Relaxed crystal structures

RbPdF3 (Pm-3m), relaxed in HSE06:
{"group": "Pm-3m", "cell": {"a": 4.328}, "sites": [["Rb", "1a", 0, 0, 0], ["Pd", "1b", 0.5, 0.5, 0.5], ["F", "3c", 0, 0.5, 0.5]]}

RbKPd2F6 (Fm-3m), relaxed in r2SCAN:
{"group": "Fm-3m", "cell": {"a": 8.565}, "sites": [["Rb", "4a", 0, 0, 0], ["K", "4b", 0.5, 0.5, 0.5], ["Pd", "8c", 0.25, 0.25, 0.25], ["F", "24d", 0, 0.25, 0.25]]}

RbPdF4 (P4/mmm), relaxed in r2SCAN:
{"group": "P4/mmm", "cell": {"a": 4.052, "c": 6.339}, "sites": [["Rb", "1d", 0.5, 0.5, 0.5], ["Pd", "1a", 0, 0, 0], ["F", "2f", 0, 0.5, 0], ["F", "2g", 0, 0, 0.3049]]}

Rb3Pd2PtF9 (P-3m1), relaxed in r2SCAN:
{"group": "P-3m1", "cell": {"a": 6.113, "c": 7.483}, "sites": [["Pt", "1a", 0, 0, 0], ["Pd", "2d", "1/3", "2/3", 0.3343], ["Rb", "1b", 0, 0, 0.5], ["Rb", "2d", "1/3", "2/3", 0.8305], ["F", "6i", 0.1667, 0.8333, 0.1661], ["F", "3f", 0.5, 0, 0.5]]}

Rb3MgPd2F9 (P4/mmm), relaxed in r2SCAN:
{"group": "P4/mmm", "cell": {"a": 4.242, "c": 12.612}, "sites": [["Mg", "1a", 0, 0, 0], ["Pd", "2g", 0, 0, 0.3288], ["Rb", "2h", 0.5, 0.5, 0.1627], ["Rb", "1d", 0.5, 0.5, 0.5], ["F", "2f", 0, 0.5, 0], ["F", "2g", 0, 0, 0.1548], ["F", "4i", 0, 0.5, 0.3308], ["F", "1b", 0, 0, 0.5]]}

Rb7Pd6PtF21 (R-3), relaxed in r2SCAN:
{"group": "R-3", "cell": {"a": 16.122, "c": 7.464}, "sites": [["Pt", "3a", 0, 0, 0], ["Pd", "18f", 0.2852, 0.8571, 0.0011], ["Rb", "3b", 0, 0, 0.5], ["Rb", "18f", 0.2854, 0.8582, 0.4997], ["F", "9d", 0.5, 0, 0.5], ["F", "18f", 0.143, 0.9291, 0.5005], ["F", "18f", 0.3579, 0.0719, 0.5016], ["F", "18f", 0.4282, 0.7856, 0.5002]]}

RbKPd2F6 (P4/mmm), relaxed in r2SCAN:
{"group": "P4/mmm", "cell": {"a": 4.281, "c": 8.561}, "sites": [["Rb", "1a", 0, 0, 0], ["K", "1b", 0, 0, 0.5], ["Pd", "2h", 0.5, 0.5, 0.2516], ["F", "1c", 0.5, 0.5, 0], ["F", "1d", 0.5, 0.5, 0.5], ["F", "4i", 0, 0.5, 0.2558]]}

RbKPd2F6 (Pmma), relaxed in r2SCAN:
{"group": "Pmma", "cell": {"a": 6.037, "b": 8.543, "c": 6.07}, "sites": [["Rb", "2e", 0.25, 0, 0.2487], ["K", "2f", 0.25, 0.5, 0.2486], ["Pd", "4k", 0.25, 0.2519, 0.75], ["F", "2e", 0.25, 0, 0.7262], ["F", "2f", 0.25, 0.5, 0.7826], ["F", "4g", 0, 0.2418, 0], ["F", "4h", 0, 0.2702, 0.5]]}
